Relaxed structures from a DFT study of CH3NH adsorbed on Al-terminated Al3Ti(110)

They can include metastable forms and reference structures, such as a clean host or a free molecule. Learned potentials proposed many of the starting structures, and made any amorphous part.

A slab (Al66CH4NTi18), relaxed in rev-vdW-DF2 with the first 48 atoms held:
90
Lattice="10.842 0 0 -2.7105 12.9145 0 0 0 25" pbc="T T F"
Al 1.355 2.152 6
Al 4.066 2.152 6
Al 6.776 2.152 6
Al 9.487 2.152 6
Al -1.355 6.457 6
Al 1.355 6.457 6
Al 4.066 6.457 6
Al 6.776 6.457 6
Al -1.355 10.762 6
Al 1.355 10.762 6
Al 4.066 10.762 6
Al 6.776 10.762 6
Al 0 0 7.355
Ti 2.711 0 7.355
Al 5.421 0 7.355
Ti 8.132 0 7.355
Ti 0 4.305 7.355
Al 2.71 4.305 7.355
Ti 5.421 4.305 7.355
Al 8.132 4.305 7.355
Al 0 8.61 7.355
Ti 2.711 8.61 7.355
Al 5.421 8.61 7.355
Ti 8.131 8.61 7.355
Al 1.355 2.152 8.71
Al 4.066 2.152 8.71
Al 6.776 2.152 8.71
Al 9.487 2.152 8.71
Al -1.355 6.457 8.71
Al 1.355 6.457 8.71
Al 4.066 6.457 8.71
Al 6.776 6.457 8.71
Al -1.355 10.762 8.71
Al 1.355 10.762 8.71
Al 4.066 10.762 8.71
Al 6.776 10.762 8.71
Ti 0 0 10.066
Al 2.711 0 10.066
Ti 5.421 0 10.066
Al 8.132 0 10.066
Al 0 4.305 10.066
Ti 2.71 4.305 10.066
Al 5.421 4.305 10.066
Ti 8.132 4.305 10.066
Ti 0 8.61 10.066
Al 2.711 8.61 10.066
Ti 5.421 8.61 10.066
Al 8.131 8.61 10.066
Al 1.357 2.155 11.405
Al 4.065 2.155 11.407
Al 6.778 2.154 11.406
Al 9.485 2.155 11.405
Al -1.355 6.455 11.402
Al 1.358 6.456 11.41
Al 4.063 6.456 11.41
Al 6.776 6.455 11.404
Al -1.369 10.766 11.431
Al 1.35 10.764 11.414
Al 4.072 10.765 11.415
Al 6.791 10.767 11.43
Ti 8.132 8.564 12.715
Ti 2.716 0.012 12.773
Ti 8.127 0.012 12.773
Ti 0.001 4.297 12.789
Ti 5.421 4.308 12.784
Ti 2.712 8.612 12.783
Al 0.001 0.015 12.87
Al 5.422 0.013 12.954
Al 2.712 4.311 12.962
Al 8.132 4.308 12.962
Al -0.012 8.621 12.991
Al 5.433 8.62 12.989
Al 1.361 2.149 14.059
Al 9.485 2.148 14.06
Al 4.065 2.155 14.059
Al 6.776 2.154 14.058
Al -1.355 6.461 14.056
Al 1.358 6.461 14.064
Al 4.063 6.462 14.063
Al 6.778 6.461 14.057
Al -1.302 10.82 14.117
Al 1.372 10.779 14.069
Al 4.052 10.78 14.069
Al 6.724 10.819 14.114
N 8.131 10.733 15.513
H 8.13 9.783 15.909
H 8.134 12.74 16.181
C 8.127 11.73 16.617
H 7.225 11.631 17.24
H -1.822 11.622 17.252

A slab (Al66CH4NTi18), relaxed in rev-vdW-DF2 with the first 48 atoms held:
90
Lattice="10.842 0 0 -2.7105 12.9145 0 0 0 25" pbc="T T F"
Al 1.355 2.152 6
Al 4.066 2.152 6
Al 6.776 2.152 6
Al 9.487 2.152 6
Al -1.355 6.457 6
Al 1.355 6.457 6
Al 4.066 6.457 6
Al 6.776 6.457 6
Al -1.355 10.762 6
Al 1.355 10.762 6
Al 4.066 10.762 6
Al 6.776 10.762 6
Al 0 0 7.355
Ti 2.711 0 7.355
Al 5.421 0 7.355
Ti 8.132 0 7.355
Ti 0 4.305 7.355
Al 2.71 4.305 7.355
Ti 5.421 4.305 7.355
Al 8.132 4.305 7.355
Al 0 8.61 7.355
Ti 2.711 8.61 7.355
Al 5.421 8.61 7.355
Ti 8.131 8.61 7.355
Al 1.355 2.152 8.71
Al 4.066 2.152 8.71
Al 6.776 2.152 8.71
Al 9.487 2.152 8.71
Al -1.355 6.457 8.71
Al 1.355 6.457 8.71
Al 4.066 6.457 8.71
Al 6.776 6.457 8.71
Al -1.355 10.762 8.71
Al 1.355 10.762 8.71
Al 4.066 10.762 8.71
Al 6.776 10.762 8.71
Ti 0 0 10.066
Al 2.711 0 10.066
Ti 5.421 0 10.066
Al 8.132 0 10.066
Al 0 4.305 10.066
Ti 2.71 4.305 10.066
Al 5.421 4.305 10.066
Ti 8.132 4.305 10.066
Ti 0 8.61 10.066
Al 2.711 8.61 10.066
Ti 5.421 8.61 10.066
Al 8.131 8.61 10.066
Al 1.355 2.155 11.401
Al 4.067 2.155 11.403
Al 6.78 2.154 11.411
Al 9.485 2.155 11.411
Al 1.358 6.455 11.405
Al 4.066 6.456 11.405
Al 6.777 6.456 11.406
Al 9.485 6.454 11.404
Al -1.341 10.757 11.431
Al 1.341 10.756 11.43
Al 4.061 10.761 11.415
Al 6.781 10.761 11.414
Ti 2.712 0.046 12.724
Ti 0 4.319 12.788
Ti 5.424 4.307 12.782
Ti 2.719 8.598 12.767
Ti 8.125 8.599 12.767
Ti 5.422 12.913 12.786
Al 0.001 8.595 12.855
Al 2.712 4.312 12.959
Al 8.133 4.303 12.964
Al 5.423 8.6 12.952
Al -2.695 12.909 13.003
Al 2.698 12.91 13.001
Al 1.356 2.164 14.052
Al 4.068 2.163 14.053
Al 6.781 2.152 14.064
Al 9.486 2.153 14.065
Al -1.357 6.469 14.06
Al 1.358 6.471 14.062
Al 4.068 6.46 14.057
Al 6.78 6.458 14.057
Al -1.4 10.705 14.118
Al 1.403 10.705 14.116
Al 4.08 10.745 14.069
Al 6.764 10.745 14.069
N 0.002 10.62 15.522
H 0.003 9.683 15.948
H 0.002 12.644 16.139
C 0.004 11.646 16.599
H -0.891 11.554 17.234
H 0.902 11.555 17.229

A slab (Al66CH4NTi18), relaxed in rev-vdW-DF2 with the first 48 atoms held:
90
Lattice="10.842 0 0 -2.7105 12.9145 0 0 0 25" pbc="T T F"
Al 1.355 2.152 6
Al 4.066 2.152 6
Al 6.776 2.152 6
Al 9.487 2.152 6
Al -1.355 6.457 6
Al 1.355 6.457 6
Al 4.066 6.457 6
Al 6.776 6.457 6
Al -1.355 10.762 6
Al 1.355 10.762 6
Al 4.066 10.762 6
Al 6.776 10.762 6
Al 0 0 7.355
Ti 2.711 0 7.355
Al 5.421 0 7.355
Ti 8.132 0 7.355
Ti 0 4.305 7.355
Al 2.71 4.305 7.355
Ti 5.421 4.305 7.355
Al 8.132 4.305 7.355
Al 0 8.61 7.355
Ti 2.711 8.61 7.355
Al 5.421 8.61 7.355
Ti 8.131 8.61 7.355
Al 1.355 2.152 8.71
Al 4.066 2.152 8.71
Al 6.776 2.152 8.71
Al 9.487 2.152 8.71
Al -1.355 6.457 8.71
Al 1.355 6.457 8.71
Al 4.066 6.457 8.71
Al 6.776 6.457 8.71
Al -1.355 10.762 8.71
Al 1.355 10.762 8.71
Al 4.066 10.762 8.71
Al 6.776 10.762 8.71
Ti 0 0 10.066
Al 2.711 0 10.066
Ti 5.421 0 10.066
Al 8.132 0 10.066
Al 0 4.305 10.066
Ti 2.71 4.305 10.066
Al 5.421 4.305 10.066
Ti 8.132 4.305 10.066
Ti 0 8.61 10.066
Al 2.711 8.61 10.066
Ti 5.421 8.61 10.066
Al 8.131 8.61 10.066
Al 6.774 2.149 11.404
Al 1.355 2.152 11.405
Al 4.066 2.151 11.406
Al 9.489 2.151 11.405
Al 1.351 6.456 11.415
Al 4.071 6.456 11.414
Al 6.79 6.451 11.432
Al 9.472 6.451 11.43
Al -1.354 10.765 11.403
Al 1.359 10.764 11.411
Al 4.063 10.765 11.411
Al 6.776 10.765 11.401
Ti 8.132 8.656 12.723
Ti 2.713 0.002 12.783
Ti 8.131 0.014 12.788
Ti 0.008 4.294 12.767
Ti 5.415 4.294 12.768
Ti 2.711 8.608 12.786
Al 8.132 4.291 12.856
Al 0.001 0.007 12.959
Al 2.711 4.295 12.952
Al -0.013 8.605 13.001
Al 5.436 8.604 13.003
Al 2.711 12.913 12.964
Al 1.357 2.155 14.057
Al 4.069 2.153 14.058
Al 6.774 2.164 14.06
Al 9.489 2.166 14.062
Al -1.308 6.401 14.116
Al 1.369 6.44 14.069
Al 4.054 6.441 14.068
Al 6.732 6.401 14.121
Al -1.355 10.772 14.053
Al 1.359 10.762 14.064
Al 4.065 10.763 14.065
Al 6.776 10.773 14.052
N 8.137 6.321 15.524
H 8.138 5.386 15.955
H 8.144 8.348 16.131
C 8.142 7.351 16.596
H 7.247 7.267 17.232
H 9.039 7.262 17.228
